Relaxed surfaces of AuMo2N (P-3m1)

Miller indices refer to the conventional cell with roughly a = 2.9 Å, c = 14.9 Å. A slab's termination, or an adsorbate's site, needn't be the most stable one. Unless it was free, the lattice is the bulk crystal's, which may come from another functional.

A (0001) slab (2 Au, 4 Mo and 2 N atoms), relaxed in r2SCAN:
8
Lattice="2.8684 0 0 -1.4342 2.4841 0 0 0 27.0469" pbc="T T F"
Au 0 1.656 7.285
Mo 1.434 0.828 9.602
N 0 1.656 10.969
Mo 1.434 0.828 12.384
Mo 0 1.656 14.663
N 1.434 0.828 16.078
Mo 0 1.656 17.445
Au 1.434 0.828 19.762
